Relaxed structures: Zn0.375Cd0.625Se/Hg0.125Cd0.8125Mg0.0625S0.75Se0.25 on InP(001)

Each layer is strained to the substrate's lattice, and an alloy is one quasirandom cell.

Bulk Hg0.125Cd0.8125Mg0.0625S0.75Se0.25, strained in its (001) plane (13 Cd, 2 Hg, 1 Mg, 12 S and 4 Se atoms), relaxed in r2SCAN+rVV10:
32
Lattice="8.3226 0 0 0 8.3226 0 0 0 11.9282" pbc="T T T"
Cd 0.058 0.015 0.657
Cd 4.1 0.019 0.671
Cd 0.003 4.156 0.742
Cd 4.157 4.15 0.757
S 2.073 4.19 2.202
S 6.25 4.177 2.197
S 2.071 8.289 2.201
Se 6.248 8.31 2.2
Hg 2.025 2.08 3.645
Cd 6.314 2.145 3.694
Cd 2.074 6.232 3.712
Cd 6.247 6.18 3.764
S 0.005 2.117 5.222
Se 4.165 2.095 5.202
S 0.017 6.204 5.213
S 4.143 6.207 5.196
Cd 0.017 8.32 6.617
Cd 0.02 4.163 6.74
Cd 4.142 8.249 6.684
Hg 4.142 4.203 6.811
S 6.274 4.169 8.235
Se 6.258 8.317 8.227
Se 2.062 0.053 8.276
S 2.047 4.111 8.282
Mg 2.08 2.155 9.748
Cd 2.076 6.186 9.733
Cd 6.24 2.137 9.76
Cd 6.244 6.189 9.765
S 0.063 2.115 11.149
S 4.097 2.116 11.15
S 0.008 6.218 11.199
S 4.151 6.216 11.2

A superlattice of the two layers (35 Cd, 3 Hg, 1 Mg, 18 S, 30 Se and 9 Zn atoms), relaxed in r2SCAN:
96
Lattice="8.3226 0 0 0 8.3226 0 0 0 35.9188" pbc="T T T"
Zn 0.002 0.042 0.737
Cd 0.013 4.135 0.764
Cd 4.149 4.187 0.843
Cd 4.164 8.312 0.832
Se 1.944 0.115 2.251
Se 6.384 0.112 2.251
Se 2.058 4.061 2.412
Se 6.264 4.057 2.391
Zn 2.039 2.038 3.788
Zn 6.284 2.042 3.782
Cd 2.02 6.302 3.78
Cd 6.304 6.291 3.772
Se 4.163 1.95 5.086
Se 8.321 2.07 5.222
Se 4.164 6.343 5.28
Se 8.321 6.232 5.433
Zn 4.163 0.033 6.634
Zn 0 0.037 6.653
Zn 0 4.101 6.664
Cd 4.161 4.091 6.651
Se 2.083 0.017 7.975
Se 6.24 0.016 7.975
Se 1.962 4.155 8.116
Se 6.36 4.155 8.115
Cd 2.026 2.034 9.655
Cd 6.296 2.033 9.652
Cd 2.028 6.3 9.66
Cd 6.294 6.3 9.658
Se 4.162 2.07 11.158
Se 4.162 6.246 11.211
Se 8.321 1.949 11.319
Se 8.321 6.379 11.369
Cd 4.16 0.027 12.799
Zn 8.321 0.035 12.84
Cd 4.17 4.127 12.773
Cd 8.315 4.14 12.775
Se 1.982 0.104 14.292
Se 6.338 0.108 14.295
Se 2.084 4.043 14.363
Se 6.239 4.05 14.387
Zn 2.062 2.059 15.792
Zn 6.262 2.053 15.807
Cd 2.073 6.252 15.778
Cd 6.25 6.269 15.798
Se 4.155 2.056 17.137
Se 0.007 2.079 17.174
Se 0.008 6.228 17.375
Se 4.154 6.241 17.365
Cd 0.047 0.049 18.859
Cd 4.105 0.061 18.871
Cd 4.167 4.082 18.864
Cd 8.316 4.097 18.89
S 2.082 4.154 20.331
Se 6.245 -0.001 20.402
S 6.24 4.149 20.351
S 2.07 8.305 20.384
Hg 2.028 2.087 21.835
Cd 2.077 6.207 21.845
Cd 6.311 2.152 21.895
Cd 6.242 6.158 21.919
S 0.008 2.118 23.407
Se 4.162 2.096 23.39
S 0.023 6.2 23.361
S 4.136 6.198 23.351
Cd 4.14 8.237 24.847
Cd 0.021 8.308 24.784
Cd 0.022 4.172 24.907
Hg 4.14 4.208 24.986
Se 2.066 0.061 26.449
S 2.047 4.113 26.448
S 6.274 4.174 26.396
Se 6.256 8.319 26.393
Cd 6.237 2.143 27.923
Mg 2.089 2.166 27.915
Cd 2.084 6.188 27.892
Cd 6.236 6.189 27.927
S 0.069 2.135 29.304
S 4.097 2.144 29.327
S 0.009 6.209 29.342
S 4.15 6.198 29.369
Cd 0.059 0.014 30.703
Cd 4.098 0.02 30.732
Cd 0.008 4.17 30.837
Cd 4.157 4.161 30.902
Se 6.253 8.302 32.238
S 2.053 4.218 32.339
S 6.274 4.201 32.325
S 2.065 8.273 32.25
Hg 1.983 2.049 33.693
Cd 6.34 2.113 33.748
Cd 2.049 6.281 33.842
Cd 6.276 6.231 33.871
Se 4.162 2.096 35.195
S 0 1.972 35.316
S 4.154 6.242 35.28
S 0.01 6.363 35.39
